Relaxed structures: Li2Cu2TiS4

One point defect at a time was put into Li2Cu2TiS4: S vacancy; Cu vacancy. The perfect cell has 36 atoms. Its lattice was held, and the atoms relaxed.

Li2Cu2TiS4 (I-42m), relaxed in r2SCAN+rVV10:
{"group": "I-42m", "cell": {"a": 5.478, "c": 11.17}, "sites": [["Cu", "4c", 0, 0.5, 0], ["Li", "4e", 0, 0, 0.2681], ["S", "8i", 0.2385, 0.2385, 0.8837], ["Ti", "2a", 0, 0, 0]]}

A neutral S vacancy in Li2Cu2TiS4 (I-42m), 36-atom cell, relaxed in r2SCAN:
35
Lattice="5.5018 5.5018 0 -5.5018 5.5018 0 0 -5.5018 11.2666" pbc="T T T"
S -1.318 1.285 1.265
S 1.282 4.144 1.256
S -4.189 4.16 1.265
S -1.318 6.78 1.273
Li -2.753 2.732 2.64
Li 2.791 2.771 2.604
Li 0.038 -0.02 3.006
Li 0.052 5.548 3.041
S 1.502 1.418 4.291
S 4.126 4.012 4.347
S -1.489 4.123 4.273
S 1.58 6.903 4.456
Cu -1.793 0.481 5.337
Cu 2.779 0.039 5.625
Ti -2.661 2.83 5.631
Cu -5.455 2.725 5.691
Ti 2.696 2.773 5.655
Cu -0.124 2.202 5.755
S 4.057 1.468 6.936
S 1.478 -1.407 6.978
S 1.137 3.631 7.034
Li -0.092 0.292 7.97
Li -0.017 5.42 8.163
Li 2.729 2.682 8.647
Li 2.027 -2.072 9.211
S -1.315 -1.303 9.883
S -4.208 1.252 9.91
S 1.302 1.268 9.949
S -1.313 4.146 9.956
Cu -0.043 -2.783 11.194
Cu -2.762 -0.027 11.23
Ti -0.021 -0.029 11.228
Ti -0.01 5.468 11.244
Cu 2.741 -0.037 11.257
Cu -0.004 2.717 11.257

A neutral S vacancy in Li2Cu2TiS4 (I-42m), 36-atom cell, relaxed in PBEsol:
35
Lattice="5.4389 5.4389 0 -5.4389 5.4389 0 0 -5.4389 11.2252" pbc="T T T"
S 1.278 4.08 1.248
S -1.311 1.277 1.255
S -4.119 4.093 1.255
S -1.313 6.705 1.26
Li 2.767 2.733 2.609
Li -2.718 2.683 2.676
Li 0.038 -0.018 2.968
Li 0.049 5.487 3.01
S 1.488 1.385 4.27
S 4.111 3.948 4.313
S -1.449 4.065 4.292
S 1.565 6.792 4.478
Cu -1.784 0.457 5.275
Cu 2.744 0.034 5.615
Ti 2.674 2.742 5.628
Ti -2.637 2.797 5.649
Cu -0.114 2.192 5.69
Cu -5.387 2.69 5.678
S 4.023 1.439 6.91
S 1.428 -1.361 6.954
S 1.103 3.572 7.009
Li -0.105 0.383 7.905
Li -0.013 5.352 8.159
Li 2.707 2.648 8.59
Li 1.896 -1.941 9.232
S -1.299 -1.301 9.84
S -4.143 1.246 9.873
S 1.307 1.26 9.912
S -1.305 4.078 9.918
Cu -0.039 -2.757 11.149
Cu -2.725 -0.035 11.18
Ti -0.015 -0.033 11.183
Cu 2.715 -0.045 11.214
Cu 0.001 2.68 11.214
Ti -0.005 5.399 11.2

A neutral S vacancy in Li2Cu2TiS4 (I-42m), 36-atom cell, relaxed in r2SCAN+rVV10:
35
Lattice="5.4781 5.4781 0 -5.4781 5.4781 0 0 -5.4781 11.1698" pbc="T T T"
S -1.312 1.282 1.261
S -4.161 4.137 1.262
S 1.282 4.119 1.252
S -1.311 6.751 1.277
Li -2.747 2.704 2.63
Li 2.783 2.759 2.572
Li 0.042 -0.018 2.976
Li 0.055 5.517 3.028
S 1.495 1.41 4.239
S -1.472 4.085 4.245
S 4.123 3.99 4.286
S 1.576 6.852 4.432
Cu -1.783 0.46 5.31
Cu 2.764 0.034 5.575
Cu -5.43 2.708 5.643
Ti -2.651 2.807 5.613
Ti 2.69 2.767 5.597
Cu -0.121 2.195 5.708
S 1.453 -1.387 6.925
S 4.036 1.461 6.888
S 1.138 3.641 6.968
Li -0.143 0.304 7.891
Li -0.01 5.412 8.084
Li 2.712 2.682 8.571
Li 1.987 -2.025 9.157
S -1.309 -1.296 9.779
S -4.177 1.251 9.808
S 1.301 1.263 9.848
S -1.305 4.122 9.851
Cu -0.042 -2.773 11.091
Cu -2.745 -0.026 11.133
Ti -0.018 -0.029 11.131
Ti -0.005 5.442 11.14
Cu 2.734 -0.038 11.156
Cu -0.001 2.704 11.158

A neutral Cu vacancy in Li2Cu2TiS4 (I-42m), 36-atom cell, spin-polarized, relaxed in r2SCAN:
{"group": "F222", "cell": {"a": 11.004, "b": 11.004, "c": 22.533}, "sites": [["Cu", "4b", 0, 0, 0.5], ["Cu", "4c", 0.25, 0.25, 0.25], ["Cu", "4d", 0.25, 0.25, 0.75], ["Cu", "8g", 0, 0, 0.2489], ["Cu", "8h", 0.25, 0.25, 0.0047], ["Li", "16k", 0.0002, 0.2491, 0.8856], ["Li", "16k", 0.2477, 0.0006, 0.3664], ["S", "16k", 0.1177, 0.1309, 0.3072], ["S", "16k", 0.1193, 0.1318, 0.8081], ["S", "16k", 0.1343, 0.1187, 0.5564], ["S", "16k", 0.1375, 0.1201, 0.0617], ["Ti", "8e", 0.2415, 0, 0], ["Ti", "8j", 0.0008, 0.25, 0.75]]}

A neutral Cu vacancy in Li2Cu2TiS4 (I-42m), 36-atom cell, spin-polarized, relaxed in PBEsol:
{"group": "F222", "cell": {"a": 10.878, "b": 10.878, "c": 22.45}, "sites": [["Cu", "4b", 0, 0, 0.5], ["Cu", "4c", 0.25, 0.25, 0.25], ["Cu", "4d", 0.25, 0.25, 0.75], ["Cu", "8g", 0, 0, 0.2488], ["Cu", "8h", 0.25, 0.25, 0.0049], ["Li", "16k", 0.0007, 0.2498, 0.1157], ["Li", "16k", 0.2467, 0.0007, 0.6326], ["S", "16k", 0.119, 0.1297, 0.307], ["S", "16k", 0.1202, 0.131, 0.808], ["S", "16k", 0.133, 0.1205, 0.556], ["S", "16k", 0.1368, 0.1203, 0.0618], ["Ti", "8e", 0.2422, 0, 0], ["Ti", "8j", 0.0007, 0.25, 0.75]]}

A neutral Cu vacancy in Li2Cu2TiS4 (I-42m), 36-atom cell, spin-polarized, relaxed in r2SCAN+rVV10:
{"group": "F222", "cell": {"a": 10.956, "b": 10.956, "c": 22.34}, "sites": [["Cu", "4b", 0, 0, 0.5], ["Cu", "4c", 0.25, 0.25, 0.25], ["Cu", "4d", 0.25, 0.25, 0.75], ["Cu", "8g", 0, 0, 0.2489], ["Cu", "8h", 0.25, 0.25, 0.0047], ["Li", "16k", 0.0008, 0.2498, 0.8857], ["Li", "16k", 0.2483, 0.001, 0.3663], ["S", "16k", 0.118, 0.1305, 0.3077], ["S", "16k", 0.1196, 0.1316, 0.8086], ["S", "16k", 0.1345, 0.1187, 0.5569], ["S", "16k", 0.1358, 0.1204, 0.0619], ["Ti", "8e", 0.2406, 0, 0], ["Ti", "8j", 0.0008, 0.25, 0.75]]}
